Relaxed crystal structures

La2Bi (I4/mmm), relaxed in r2SCAN:
{"group": "I4/mmm", "cell": {"a": 4.7, "c": 18.746}, "sites": [["La", "4c", 0, 0.5, 0], ["La", "4e", 0, 0, 0.319], ["Bi", "4e", 0, 0, 0.1366]]}

Sc2Bi (P4/nmm), relaxed in r2SCAN:
{"group": "P4/nmm", "origin": 2, "cell": {"a": 4.296, "c": 7.987}, "sites": [["Sc", "2a", 0.75, 0.25, 0], ["Sc", "2c", 0.25, 0.25, 0.3388], ["Bi", "2c", 0.25, 0.25, 0.7158]]}

ZrZnBi (P4/nmm), relaxed in r2SCAN:
{"group": "P4/nmm", "origin": 2, "cell": {"a": 4.056, "c": 8.374}, "sites": [["Zn", "2a", 0.75, 0.25, 0], ["Zr", "2c", 0.25, 0.25, 0.2664], ["Bi", "2c", 0.25, 0.25, 0.6476]]}

AgBi2 (I4/mcm), relaxed in r2SCAN:
{"group": "I4/mcm", "cell": {"a": 7.384, "c": 5.851}, "sites": [["Ag", "4a", 0, 0, 0.25], ["Bi", "8h", 0.1526, 0.6526, 0]]}

Sc2Bi (P63/mmc), no spin, relaxed in r2SCAN:
{"group": "P6_3/mmc", "cell": {"a": 5.163, "c": 6.138}, "sites": [["Sc", "2a", 0, 0, 0], ["Sc", "2d", "1/3", "2/3", 0.75], ["Bi", "2c", "1/3", "2/3", 0.25]]}

LaYBi (I4/mmm), relaxed in r2SCAN:
{"group": "I4/mmm", "cell": {"a": 4.692, "c": 17.986}, "sites": [["Y", "4c", 0, 0.5, 0], ["La", "4e", 0, 0, 0.3218], ["Bi", "4e", 0, 0, 0.1298]]}

SrZrBi (I4/mmm), no spin, relaxed in r2SCAN:
{"group": "I4/mmm", "cell": {"a": 4.551, "c": 17.965}, "sites": [["Zr", "4c", 0, 0.5, 0], ["Sr", "4e", 0, 0, 0.3284], ["Bi", "4e", 0, 0, 0.1217]]}

BaZrBi (I4/mmm), relaxed in r2SCAN:
{"group": "I4/mmm", "cell": {"a": 4.51, "c": 22.448}, "sites": [["Zr", "4c", 0, 0.5, 0], ["Ba", "4e", 0, 0, 0.3418], ["Bi", "4e", 0, 0, 0.0941]]}

Sc2Bi (I4/mmm), relaxed in r2SCAN:
{"group": "I4/mmm", "cell": {"a": 3.905, "c": 9.522}, "sites": [["Bi", "2a", 0, 0, 0], ["Sc", "4e", 0, 0, 0.3388]]}
